Relaxed point defects in Sn3GeO8 (Immm)

Each is one defect in a periodic cell, named by the atoms that it adds and removes. Nearby atoms may have rearranged, and its site needn't be the most stable one. Unless it was free, the lattice is the bulk crystal's, which may come from another functional.

W in place of one Ge atom (Ge7O64Sn24W, atomic moments summing to 1.9 μB), loosely relaxed in HSE06:
96
Lattice="6.2385 6.609 -6.627 6.2385 6.609 6.627 6.2385 -6.609 -6.627" pbc="T T T"
Sn 10.892 -0.037 -9.941
O 9.358 1.302 -9.94
O 12.477 1.349 -9.94
O 10.95 3.306 -8.681
O 14 3.306 -8.682
O 7.898 -0.003 -7.869
O 10.817 0.01 -7.883
Sn 7.804 -3.303 -6.662
O 12.476 2.012 -6.663
O 12.475 4.6 -6.661
O 6.237 -4.597 -6.594
O 6.237 -2.009 -6.592
O 9.361 -1.96 -6.635
Ge 9.357 0.001 -6.627
Sn 12.476 0.003 -6.627
O 6.237 2 -6.616
O 9.352 1.962 -6.62
Sn 7.79 3.306 -6.616
Sn 10.908 3.305 -6.593
Sn 14.042 3.306 -6.593
O 6.237 4.611 -6.615
O 9.352 4.65 -6.619
O 15.599 4.649 -6.619
O 7.896 -0.008 -5.372
O 10.815 0.005 -5.386
O 7.896 6.621 -5.373
O 10.815 6.608 -5.386
O 14.137 6.608 -5.385
O 17.056 6.621 -5.372
O 4.712 -3.304 -4.574
O 7.762 -3.304 -4.573
O 4.781 3.305 -4.552
O 7.693 3.305 -4.553
O 11.022 3.305 -4.553
O 13.929 3.306 -4.553
W 6.235 -3.303 -3.314
O 3.12 -1.3 -3.314
O 6.237 -1.347 -3.314
O 9.354 -1.3 -3.315
Sn 4.653 0.04 -3.314
Sn 7.821 0.04 -3.314
Sn 10.921 -0.001 -3.314
O 6.237 1.339 -3.313
O 9.376 1.313 -3.313
O 12.476 1.345 -3.313
Ge 6.237 3.306 -3.314
Sn 9.357 3.306 -3.314
Ge 12.476 3.305 -3.314
Sn 15.594 3.306 -3.314
O 6.237 5.273 -3.314
O 9.376 5.298 -3.315
O 12.476 5.266 -3.314
O 15.575 5.299 -3.315
Sn 7.821 6.571 -3.314
Sn 10.922 6.613 -3.314
Sn 14.029 6.613 -3.314
O 9.354 7.911 -3.314
O 12.476 7.957 -3.313
O 4.781 3.306 -2.075
O 7.693 3.307 -2.075
O 11.022 3.306 -2.075
O 13.929 3.307 -2.075
O 11.04 9.915 -2.058
O 13.912 9.916 -2.059
O 4.579 -0.009 -1.256
O 7.896 -0.01 -1.256
O 7.895 6.62 -1.256
O 1.66 0.003 -1.242
O 10.815 0.004 -1.242
O 10.815 6.607 -1.242
Ge 3.118 0.001 0
Sn 6.237 0 -0.001
Ge 9.356 0.001 0
Sn 12.475 0.003 0
O 3.122 1.962 -0.009
O 6.237 2 -0.013
O 9.352 1.962 -0.009
Sn 4.685 3.306 -0.012
Sn 7.79 3.306 -0.012
Sn 10.908 3.306 -0.035
O 6.237 4.612 -0.012
O 9.352 4.649 -0.008
Ge 9.356 6.61 -0.001
Sn 12.476 6.608 0
O 9.36 8.571 0.007
Sn 10.923 9.915 0.011
O 7.898 6.613 1.241
O 10.817 6.601 1.255
O 4.801 3.305 2.058
O 7.673 3.306 2.058
Sn 3.191 3.306 3.313
Ge 6.237 3.306 3.313
Sn 9.285 3.306 3.313
O 6.237 5.263 3.313
Sn 7.791 6.608 3.313
O 9.337 7.922 3.314

As in place of one Ge atom (AsGe7O64Sn24, charge +1), loosely relaxed in HSE06:
96
Lattice="6.2385 6.609 -6.627 6.2385 6.609 6.627 6.2385 -6.609 -6.627" pbc="T T T"
Sn 10.905 -0.003 -9.941
O 9.363 1.313 -9.94
O 12.476 1.399 -9.94
O 11.079 3.307 -8.729
O 13.872 3.308 -8.728
O 7.905 -0.001 -7.869
O 10.813 0 -7.874
Sn 7.789 -3.303 -6.653
O 6.237 -4.605 -6.618
O 6.237 -2.002 -6.616
O 9.348 -1.971 -6.61
Ge 9.356 0.001 -6.627
O 9.364 1.974 -6.646
O 12.475 2.004 -6.639
Sn 7.792 3.306 -6.627
Sn 10.924 3.306 -6.602
Sn 14.027 3.306 -6.602
O 9.364 4.638 -6.644
O 12.475 4.608 -6.636
O 15.587 4.638 -6.645
O 7.899 0.002 -5.381
O 10.808 0.003 -5.386
O 7.899 6.61 -5.381
O 10.808 6.61 -5.386
O 14.143 6.609 -5.386
O 17.052 6.61 -5.381
O 4.786 3.305 -4.554
O 7.688 3.305 -4.554
O 11.021 3.305 -4.551
O 13.931 3.305 -4.551
O 4.841 -3.305 -4.526
O 7.634 -3.305 -4.527
As 6.238 -3.303 -3.314
O 6.237 -1.397 -3.316
O 3.125 -1.311 -3.315
O 9.349 -1.311 -3.315
Sn 4.666 0.005 -3.314
Sn 7.809 0.005 -3.314
Sn 10.915 0 -3.314
O 6.237 1.311 -3.313
O 9.361 1.303 -3.313
O 12.475 1.339 -3.313
Sn 3.121 3.306 -3.314
Ge 6.237 3.306 -3.314
Sn 9.353 3.306 -3.314
Ge 12.476 3.305 -3.314
O 6.237 5.299 -3.315
O 9.361 5.31 -3.315
O 12.475 5.271 -3.314
O 15.59 5.31 -3.314
Sn 7.808 6.606 -3.314
Sn 10.916 6.611 -3.314
Sn 14.035 6.611 -3.314
O 9.349 7.922 -3.312
O 12.476 7.951 -3.314
O 4.786 3.306 -2.074
O 7.688 3.306 -2.074
O 11.021 3.306 -2.077
O 13.93 3.307 -2.077
O 11.02 9.915 -2.07
O 13.931 9.916 -2.07
O 1.666 0.001 -1.242
O 4.575 0.001 -1.247
O 7.899 0.001 -1.247
O 10.809 0.002 -1.242
O 7.9 6.608 -1.247
O 10.808 6.608 -1.242
Ge 3.118 0.001 0
Sn 6.237 0.006 0.002
Ge 9.357 0.001 0
O 3.11 1.974 0.016
O 6.237 2.005 0
O 9.364 1.973 0.017
Sn 4.682 3.306 -0.001
Sn 7.792 3.306 -0.001
Sn 10.924 3.306 -0.026
O 6.237 4.607 0.001
O 9.365 4.638 0.018
Sn 6.237 6.606 0.001
Ge 9.357 6.61 0
Sn 12.476 6.615 -0.003
O 9.348 8.583 -0.019
O 12.475 8.614 -0.003
Sn 10.921 9.915 0
O 12.476 11.216 -0.001
O 7.904 6.612 1.241
O 10.814 6.612 1.246
O 4.781 3.305 2.069
O 7.693 3.306 2.069
Sn 3.135 3.306 3.313
Ge 6.237 3.306 3.313
Sn 9.339 3.306 3.313
O 6.237 5.27 3.313
Sn 7.797 6.609 3.313
O 9.351 7.912 3.314
Sn 6.237 6.606 6.624

As in place of one Ge atom (AsGe7O64Sn24, atomic moments summing to 0.9 μB), loosely relaxed in HSE06:
96
Lattice="6.2385 6.609 -6.627 6.2385 6.609 6.627 6.2385 -6.609 -6.627" pbc="T T T"
Sn 10.905 -0.02 -9.941
O 9.356 1.3 -9.94
O 12.475 1.307 -9.94
O 10.974 3.308 -8.68
O 13.976 3.309 -8.68
O 7.898 -0.002 -7.871
O 10.81 0.002 -7.872
Sn 6.237 -6.606 -6.626
O 6.237 -4.601 -6.615
Sn 7.799 -3.303 -6.644
O 6.237 -2.005 -6.613
O 9.361 -1.962 -6.635
Sn 6.237 0 -6.626
Ge 9.356 0.001 -6.628
Sn 12.475 0.003 -6.63
O 6.237 2.003 -6.624
O 9.352 1.965 -6.621
O 12.476 2.008 -6.643
Sn 7.793 3.306 -6.624
Sn 10.913 3.306 -6.611
Sn 14.037 3.306 -6.61
O 6.237 4.609 -6.621
O 9.352 4.647 -6.618
O 12.475 4.604 -6.639
O 15.599 4.647 -6.618
O 7.902 0.001 -5.384
O 10.814 0.005 -5.385
O 7.902 6.613 -5.384
O 10.814 6.61 -5.385
O 14.137 6.609 -5.385
O 17.048 6.614 -5.384
O 4.734 -3.304 -4.576
O 7.738 -3.303 -4.575
O 4.777 3.304 -4.557
O 7.696 3.305 -4.557
O 11.023 3.304 -4.554
O 13.927 3.305 -4.554
As 6.237 -3.301 -3.314
O 6.237 -1.305 -3.316
O 9.356 -1.297 -3.316
Sn 4.665 0.023 -3.315
Sn 7.808 0.023 -3.314
Sn 10.914 0 -3.314
O 9.365 1.309 -3.313
O 12.475 1.34 -3.313
O 6.237 1.355 -3.313
Ge 6.237 3.306 -3.314
Sn 9.356 3.306 -3.314
Ge 12.475 3.306 -3.314
Sn 15.594 3.306 -3.314
O 6.237 5.256 -3.316
O 9.365 5.303 -3.316
O 12.475 5.272 -3.315
O 15.586 5.303 -3.316
Sn 7.807 6.59 -3.315
Sn 10.914 6.613 -3.315
Sn 14.036 6.612 -3.314
O 9.356 7.909 -3.313
O 12.475 7.95 -3.313
O 4.777 3.307 -2.071
O 7.696 3.307 -2.071
O 11.023 3.307 -2.074
O 13.927 3.308 -2.074
O 11.031 9.916 -2.068
O 13.92 9.917 -2.068
O 1.659 0.002 -1.244
O 4.572 -0.002 -1.245
O 7.902 -0.002 -1.245
O 10.814 0.002 -1.244
O 7.902 6.611 -1.245
O 10.814 6.608 -1.244
Ge 3.118 0.002 -0.001
Sn 6.237 0 -0.003
Ge 9.356 0.001 -0.001
O 3.122 1.965 -0.01
O 6.237 2.003 -0.008
O 9.352 1.965 -0.011
Sn 4.681 3.306 -0.005
Sn 7.792 3.306 -0.005
Sn 10.913 3.306 -0.018
O 6.237 4.609 -0.005
O 9.351 4.647 -0.009
Ge 9.356 6.61 -0.001
O 9.36 8.574 0.006
Sn 10.92 9.915 0.003
O 7.898 6.614 1.242
O 10.81 6.61 1.243
O 4.793 3.305 2.066
O 7.681 3.305 2.066
Sn 3.147 3.306 3.312
Ge 6.237 3.306 3.313
Sn 9.327 3.306 3.313
O 6.237 5.271 3.312
O 9.356 5.313 3.311
Sn 7.798 6.609 3.312
O 9.347 7.919 3.314

As in place of one Ge atom (AsGe7O64Sn24, charge -1), relaxed in HSE06:
96
Lattice="6.2385 6.609 -6.627 6.2385 6.609 6.627 6.2385 -6.609 -6.627" pbc="T T T"
Sn 10.902 -0.034 -9.941
O 12.476 1.215 -9.939
O 10.854 3.306 -8.627
O 14.097 3.306 -8.627
O 7.892 -0.002 -7.871
O 10.806 0.007 -7.87
O 9.375 -1.953 -6.67
Sn 6.237 -6.599 -6.618
O 6.237 -4.598 -6.616
Sn 7.809 -3.303 -6.637
O 6.237 -2.009 -6.614
Sn 6.237 -0.007 -6.618
Ge 9.356 0.001 -6.627
Sn 12.476 0.01 -6.637
O 6.237 1.999 -6.615
O 9.338 1.955 -6.584
O 12.476 2.011 -6.641
Sn 7.79 3.306 -6.62
Sn 10.903 3.306 -6.618
Sn 14.049 3.306 -6.618
O 6.237 4.613 -6.614
O 12.476 4.6 -6.64
O 9.338 4.656 -6.582
O 15.614 4.656 -6.582
O 7.906 -0.005 -5.385
O 10.821 0.004 -5.384
O 7.906 6.618 -5.385
O 10.821 6.61 -5.384
O 14.13 6.609 -5.384
O 17.045 6.619 -5.385
O 4.616 -3.305 -4.628
O 7.857 -3.305 -4.627
O 4.771 3.305 -4.558
O 7.704 3.305 -4.558
O 11.025 3.305 -4.554
O 13.926 3.305 -4.554
As 6.237 -3.304 -3.314
O 9.367 -1.282 -3.316
O 6.237 -1.212 -3.316
Sn 4.664 0.036 -3.314
Sn 7.81 0.036 -3.314
Sn 10.916 -0.001 -3.314
O 9.37 1.315 -3.313
O 12.476 1.341 -3.313
O 6.237 1.394 -3.313
Ge 6.237 3.306 -3.314
Sn 9.357 3.306 -3.314
Ge 12.476 3.306 -3.314
Sn 15.594 3.306 -3.314
O 6.237 5.219 -3.315
O 9.37 5.297 -3.315
O 12.475 5.27 -3.314
O 15.581 5.297 -3.315
Sn 7.811 6.575 -3.314
Sn 10.915 6.613 -3.314
Sn 14.036 6.612 -3.314
O 9.367 7.894 -3.313
O 12.476 7.947 -3.313
O 15.584 7.894 -3.313
O 4.77 3.307 -2.069
O 7.704 3.307 -2.07
O 11.025 3.306 -2.074
O 13.926 3.307 -2.074
O 11.045 9.916 -2.064
O 13.905 9.916 -2.064
O 1.654 0.002 -1.244
O 4.568 -0.006 -1.243
O 7.907 -0.007 -1.243
O 10.82 0.002 -1.244
O 7.907 6.617 -1.242
O 10.821 6.609 -1.244
Ge 3.118 0.001 0
Sn 6.237 -0.007 -0.011
Ge 9.356 0.001 0
O 3.136 1.956 -0.045
O 6.237 1.999 -0.015
O 9.337 1.955 -0.046
Sn 4.684 3.306 -0.008
Sn 7.79 3.306 -0.008
Sn 10.902 3.306 -0.01
O 6.237 4.613 -0.012
O 9.337 4.656 -0.045
Ge 9.356 6.61 0
O 9.375 8.564 0.044
Sn 10.923 9.915 0.007
O 7.892 6.612 1.243
O 10.806 6.604 1.241
O 4.807 3.305 2.063
O 7.667 3.305 2.063
Sn 3.16 3.306 3.313
Ge 6.237 3.306 3.313
Sn 9.314 3.306 3.313
O 6.237 5.273 3.312
O 9.345 5.327 3.312
Sn 7.797 6.608 3.313
O 9.342 7.924 3.314

Se in place of one Ge atom (Ge7O64SeSn24, charge +2), loosely relaxed in r2SCAN:
96
Lattice="6.2385 6.609 -6.627 6.2385 6.609 6.627 6.2385 -6.609 -6.627" pbc="T T T"
Sn 10.886 -0.016 -9.941
O 9.366 1.321 -9.939
O 12.476 1.433 -9.937
O 11.102 3.309 -8.74
O 13.85 3.31 -8.74
O 7.908 -0.004 -7.869
O 10.812 -0.002 -7.88
Sn 7.787 -3.303 -6.682
O 9.369 1.972 -6.66
O 12.475 2.004 -6.657
O 9.368 4.639 -6.657
O 12.476 4.608 -6.65
O 15.583 4.639 -6.657
O 6.237 -4.604 -6.603
O 6.237 -2.002 -6.598
O 9.344 -1.969 -6.595
Ge 9.357 0.001 -6.628
Sn 7.789 3.306 -6.625
Sn 10.927 3.306 -6.573
Sn 14.024 3.306 -6.573
O 6.237 4.61 -6.624
O 7.9 0.005 -5.376
O 10.806 0.007 -5.386
O 7.9 6.61 -5.375
O 10.805 6.609 -5.385
O 14.147 6.608 -5.386
O 17.052 6.61 -5.375
O 4.79 3.304 -4.553
O 7.684 3.304 -4.553
O 4.865 -3.307 -4.515
O 7.609 -3.307 -4.514
O 11.024 3.303 -4.545
O 13.927 3.304 -4.545
Se 6.237 -3.303 -3.312
O 6.237 -1.432 -3.319
O 3.128 -1.319 -3.317
O 9.346 -1.319 -3.316
Sn 4.647 0.019 -3.314
Sn 7.827 0.019 -3.314
Sn 10.921 -0.002 -3.314
O 6.237 1.297 -3.313
O 9.374 1.307 -3.312
O 12.476 1.345 -3.312
Sn 3.124 3.306 -3.313
Ge 6.238 3.306 -3.314
Sn 9.351 3.306 -3.314
Ge 12.476 3.305 -3.314
O 6.237 5.314 -3.316
O 9.374 5.304 -3.316
O 12.476 5.265 -3.315
O 15.577 5.305 -3.316
Sn 7.826 6.592 -3.314
Sn 10.923 6.614 -3.314
Sn 14.028 6.614 -3.314
O 9.346 7.93 -3.311
O 12.475 7.96 -3.313
O 4.791 3.307 -2.076
O 7.684 3.307 -2.075
O 11.025 3.308 -2.083
O 13.927 3.308 -2.083
O 11.03 9.916 -2.064
O 13.922 9.917 -2.065
O 4.574 0.002 -1.253
O 7.899 0.002 -1.252
O 7.9 6.605 -1.253
O 1.669 0.003 -1.242
O 10.805 0.003 -1.242
O 10.805 6.605 -1.242
Sn 10.924 3.306 -0.055
Ge 3.118 0.001 -0.001
Sn 6.237 0.007 0.003
Ge 9.356 0.001 0
O 3.105 1.972 0.029
O 6.237 2.002 -0.003
O 9.368 1.972 0.029
Sn 4.685 3.306 -0.004
Sn 7.788 3.306 -0.003
O 6.236 4.61 0
O 9.368 4.64 0.033
Sn 6.237 6.605 0.002
Ge 9.356 6.61 -0.001
Sn 12.476 6.616 -0.004
O 9.344 8.581 -0.033
O 12.476 8.611 -0.001
Sn 10.924 9.915 0.002
O 7.908 6.615 1.241
O 10.813 6.615 1.252
O 4.789 3.304 2.063
O 7.683 3.305 2.064
Sn 3.165 3.306 3.314
Ge 6.236 3.306 3.313
Sn 9.309 3.306 3.313
O 6.237 5.26 3.312
Sn 7.792 6.607 3.313
O 9.339 7.917 3.315
Sn 6.237 6.605 6.623

Se in place of one Ge atom (Ge7O64SeSn24), loosely relaxed in r2SCAN:
96
Lattice="6.2385 6.609 -6.627 6.2385 6.609 6.627 6.2385 -6.609 -6.627" pbc="T T T"
Sn 12.469 0.007 -13.244
Sn 10.892 -0.031 -9.936
O 12.471 1.264 -9.936
O 10.908 3.309 -8.656
O 14.037 3.31 -8.652
O 7.893 -0.004 -7.866
O 10.801 0.003 -7.87
O 6.231 -4.599 -6.6
Sn 7.799 -3.303 -6.644
O 6.231 -2.007 -6.598
O 9.361 -1.955 -6.642
Sn 6.231 -0.004 -6.618
Ge 9.352 0.001 -6.622
Sn 12.47 0.007 -6.628
O 6.229 1.998 -6.615
O 9.34 1.958 -6.605
O 12.471 2.01 -6.649
Sn 7.781 3.306 -6.615
Sn 10.902 3.306 -6.602
Sn 14.04 3.306 -6.602
O 6.229 4.613 -6.61
O 12.471 4.602 -6.644
O 9.34 4.653 -6.601
O 15.599 4.656 -6.599
Ge 9.351 6.61 -6.623
Sn 12.47 6.606 -6.628
Ge 15.59 6.611 -6.622
O 7.9 0.001 -5.376
O 10.81 0.007 -5.379
O 7.901 6.613 -5.376
O 10.809 6.608 -5.379
O 14.131 6.61 -5.379
O 17.04 6.616 -5.375
O 4.67 -3.303 -4.592
O 7.795 -3.302 -4.593
O 4.773 3.303 -4.551
O 7.69 3.303 -4.551
O 11.022 3.304 -4.549
O 13.918 3.304 -4.55
Se 6.231 -3.3 -3.31
O 6.232 -1.264 -3.311
O 9.357 -1.295 -3.313
Sn 4.652 0.034 -3.309
Sn 7.813 0.034 -3.309
Sn 10.913 -0.002 -3.309
O 9.369 1.314 -3.308
O 12.47 1.346 -3.307
O 6.232 1.367 -3.306
Ge 6.232 3.305 -3.308
Sn 9.353 3.305 -3.31
Ge 12.471 3.306 -3.31
Sn 15.587 3.306 -3.311
O 6.232 5.241 -3.309
O 9.37 5.297 -3.311
O 12.469 5.265 -3.31
O 15.571 5.298 -3.311
Sn 7.811 6.576 -3.309
Sn 10.913 6.614 -3.309
Sn 14.024 6.614 -3.309
O 9.355 7.906 -3.31
O 15.584 7.906 -3.308
O 12.469 7.958 -3.307
Sn 9.405 9.915 -3.309
Ge 12.471 9.915 -3.309
Sn 15.537 9.915 -3.31
O 4.772 3.306 -2.067
O 7.692 3.307 -2.067
O 11.023 3.307 -2.07
O 13.92 3.308 -2.069
O 11.037 9.916 -2.057
O 13.905 9.917 -2.057
O 1.654 0.003 -1.239
O 4.563 -0.004 -1.242
O 7.901 -0.005 -1.242
O 10.808 0.004 -1.239
O 7.901 6.612 -1.242
O 10.808 6.606 -1.239
O 3.122 1.957 -0.017
O 6.23 1.998 -0.009
O 9.339 1.959 -0.017
Sn 4.679 3.306 -0.004
Sn 7.779 3.306 -0.003
Sn 10.901 3.306 -0.018
O 6.23 4.614 -0.006
O 9.339 4.653 -0.015
Ge 9.351 6.61 0.005
O 9.361 8.565 0.025
Sn 10.915 9.915 0.012
O 7.892 6.614 1.248
O 10.802 6.607 1.252
O 4.799 3.304 2.065
O 7.666 3.305 2.065
O 6.231 5.263 3.317
O 9.345 5.315 3.316
Sn 7.786 6.607 3.318
O 9.332 7.923 3.32

Se in place of one Ge atom (Ge20O168SeSn63, charge +1, atomic moments summing to 0.9 μB), relaxed in r2SCAN:
252
Lattice="-6.2385 0 -13.2539 0 13.218 6.627 15.5963 -3.3045 -3.3135" pbc="T T T"
O 7.883 -0.002 -14.501
O 6.244 -1.997 -13.252
O 9.358 -1.969 -13.253
Ge -3.123 -0.002 -13.25
Se 9.358 0 -13.255
O 3.116 1.959 -13.254
O 6.246 1.994 -13.255
O 9.359 1.968 -13.255
Sn -0.01 0 -13.248
Ge 3.097 -0.001 -13.248
Sn 6.187 -0.002 -13.249
O -4.579 0.005 -12.002
O -1.674 0.007 -12.004
O 1.656 0.001 -12.004
O 4.555 0 -12.001
O 7.886 0 -12.004
O -4.766 3.304 -11.191
O -1.436 3.304 -11.194
O 1.464 3.303 -11.19
O 4.794 3.298 -11.19
O 7.698 3.299 -11.192
O 9.357 -1.299 -9.968
O 9.358 1.298 -9.966
O 3.121 -1.305 -9.937
O 6.244 -1.34 -9.949
Sn -1.559 0.003 -9.938
Sn 1.566 -0.003 -9.935
Sn 4.674 -0.001 -9.928
Sn 7.801 -0.001 -9.891
Sn 10.914 -0.001 -9.898
O -3.127 1.309 -9.938
O 0.004 1.345 -9.94
O 3.122 1.303 -9.938
O 6.245 1.339 -9.949
Sn -3.067 3.305 -9.945
Ge 0.022 3.305 -9.946
Sn 3.13 3.304 -9.946
Ge 6.243 3.307 -9.943
Sn 9.361 3.306 -9.941
O -3.125 5.3 -9.943
O 0.005 5.264 -9.944
O 3.124 5.304 -9.945
O 6.243 5.266 -9.943
O 9.358 5.305 -9.942
Sn -4.655 6.64 -9.942
Sn -1.557 6.607 -9.942
Sn 1.57 6.61 -9.941
Sn 4.678 6.609 -9.941
Sn 7.804 6.61 -9.941
O 3.123 7.915 -9.94
O 9.358 7.915 -9.939
O 6.242 7.954 -9.939
O -4.764 3.306 -8.694
O -1.435 3.305 -8.698
O 1.464 3.305 -8.703
O 4.793 3.301 -8.702
O 7.697 3.295 -8.7
O 11.024 3.294 -8.699
O -1.455 9.917 -8.695
O 1.452 9.915 -8.694
O 4.786 9.92 -8.694
O 7.694 9.918 -8.69
O -1.669 0.005 -7.872
O 1.666 -0.001 -7.869
O 4.576 -0.002 -7.865
O 7.908 -0.002 -7.851
O 10.802 -0.001 -7.856
O -4.574 6.604 -7.879
O -1.668 6.602 -7.875
O 1.667 6.607 -7.873
O 4.574 6.607 -7.873
O 7.906 6.613 -7.871
O 10.812 6.612 -7.869
Sn 14.032 -3.299 -6.629
O 9.358 -1.959 -6.622
O 12.476 -1.996 -6.627
Sn -0.001 0 -6.627
Ge 3.117 0 -6.623
Sn 6.233 -0.002 -6.608
Ge 9.355 -0.002 -6.601
Sn 12.476 0 -6.628
O -3.125 1.965 -6.637
O 0.001 2.001 -6.632
O 3.121 1.961 -6.629
O 6.241 1.996 -6.631
O 9.36 1.956 -6.623
O 12.478 1.995 -6.628
Sn -1.553 3.304 -6.629
Sn 1.559 3.305 -6.638
Sn 4.686 3.302 -6.634
Sn 7.796 3.299 -6.625
Sn 10.922 3.3 -6.626
O -3.125 4.643 -6.637
O 0 4.607 -6.632
O 3.123 4.645 -6.631
O 6.243 4.602 -6.633
O 9.359 4.641 -6.63
Ge -3.118 6.612 -6.629
Sn 0 6.608 -6.63
Ge 3.12 6.607 -6.629
Sn 6.236 6.599 -6.627
Ge 9.358 6.598 -6.627
O -3.122 8.569 -6.628
O -0.005 8.608 -6.628
O 3.116 8.571 -6.627
O 6.223 8.601 -6.627
O 9.358 8.575 -6.627
Sn -4.684 9.914 -6.626
Sn -1.559 9.914 -6.626
Sn 1.549 9.911 -6.625
Sn 4.675 9.915 -6.627
Sn 7.775 9.883 -6.626
O -0.005 11.218 -6.622
O -3.123 11.258 -6.623
O 3.113 11.258 -6.623
O -1.669 0.005 -5.384
O 1.663 0.002 -5.381
O 4.567 0.001 -5.375
O 7.903 0 -5.37
O 10.817 0 -5.374
O -1.668 6.603 -5.386
O 1.666 6.607 -5.385
O 4.572 6.605 -5.383
O 7.906 6.612 -5.385
O 10.811 6.612 -5.384
O -1.459 3.304 -4.567
O 1.455 3.305 -4.572
O 4.792 3.305 -4.566
O 7.695 3.303 -4.559
O 11.027 3.299 -4.557
O -1.454 9.909 -4.557
O 1.452 9.911 -4.556
O 4.786 9.917 -4.559
O 7.694 9.917 -4.564
O 11.02 9.917 -4.563
Sn 14.039 -0.001 -3.357
O 6.235 -1.341 -3.31
O 9.356 -1.303 -3.31
O 12.482 -1.339 -3.303
Sn 1.563 0.007 -3.314
Sn 4.673 0.004 -3.306
Sn 7.798 0.001 -3.303
Sn 10.91 -0.001 -3.31
O -0.002 1.348 -3.318
O 3.117 1.309 -3.31
O 6.237 1.345 -3.311
O 9.358 1.303 -3.309
O 12.482 1.339 -3.302
Ge 0.003 3.306 -3.339
Sn 3.125 3.307 -3.335
Ge 6.241 3.305 -3.317
Sn 9.36 3.304 -3.313
Ge 12.477 3.307 -3.313
O 0.001 5.263 -3.319
O 3.118 5.304 -3.313
O 6.239 5.266 -3.316
O 9.36 5.304 -3.315
O 12.478 5.265 -3.312
Sn -1.562 6.605 -3.316
Sn 1.564 6.609 -3.318
Sn 4.675 6.608 -3.313
Sn 7.803 6.607 -3.313
Sn 10.913 6.609 -3.313
O -3.119 7.905 -3.313
O -0.001 7.949 -3.31
O 3.12 7.912 -3.311
O 9.358 7.913 -3.317
O 6.24 7.952 -3.315
O 12.476 7.953 -3.314
Sn -3.115 9.903 -3.311
Ge 0 9.911 -3.312
Sn 3.118 9.912 -3.311
Ge 6.237 9.909 -3.314
Sn 9.357 9.911 -3.311
O -3.104 11.906 -3.311
O -0.001 11.875 -3.31
Sn -4.656 13.187 -3.311
O -1.444 3.305 -2.085
O 1.451 3.306 -2.091
O 4.782 3.307 -2.076
O 7.692 3.306 -2.071
O 11.027 3.299 -2.068
O 13.933 3.3 -2.063
O -1.452 9.908 -2.067
O 1.452 9.912 -2.068
O 4.787 9.916 -2.07
O 7.692 9.923 -2.071
O 11.022 9.925 -2.071
O 1.662 0.011 -1.24
O 4.565 0.004 -1.238
O 7.894 0 -1.238
O 10.793 -0.001 -1.243
O -1.665 6.597 -1.242
O 1.664 6.599 -1.243
O 4.571 6.606 -1.243
O 7.905 6.61 -1.245
O 10.811 6.614 -1.245
O 14.143 6.607 -1.242
O 0 2.007 0.025
O 3.113 1.966 0.008
O 6.236 2.002 -0.002
Sn 1.557 3.306 -0.05
Sn 4.684 3.307 -0.013
Sn 7.792 3.307 -0.004
Sn 10.917 3.301 -0.002
Sn 14.014 3.334 -0.001
O -0.001 4.603 0.027
O 3.114 4.646 0.007
O 6.237 4.61 -0.002
O 9.358 4.647 -0.002
O 12.463 4.616 -0.001
Sn 0 6.611 -0.001
Ge 3.12 6.614 0
Sn 6.239 6.611 0
Ge 9.358 6.61 -0.001
Sn 12.474 6.618 -0.001
O -0.001 8.609 0.005
O 3.118 8.57 0.002
O 6.238 8.61 -0.002
O 9.358 8.573 -0.003
O 12.478 8.616 0
Sn -1.556 9.914 0.002
Sn 1.554 9.915 0
Sn 4.683 9.914 0.001
Sn 7.793 9.914 0.003
Sn 10.92 9.915 0.004
O -0.002 11.219 0.003
O 6.239 11.219 -0.001
O 3.119 11.257 0.003
Ge -3.119 13.214 0
O 1.663 6.605 1.25
O 4.571 6.605 1.245
O 7.906 6.611 1.243
O 10.811 6.614 1.244
O 14.143 6.606 1.243
O 1.452 9.91 2.071
O 4.786 9.917 2.069
O 7.691 9.915 2.071
O 11.025 9.918 2.072
O 13.93 9.925 2.072
O 0 7.946 3.314
O 3.135 7.922 3.314
O 6.241 7.951 3.314
Ge 0 9.925 3.314
Sn 3.122 9.924 3.313
Ge 6.238 9.915 3.315
Sn 9.356 9.914 3.315
Ge 12.475 9.911 3.315
Sn 15.594 9.913 3.313
O -0.001 11.882 3.317
O 3.115 11.921 3.319
O 1.453 9.91 4.558
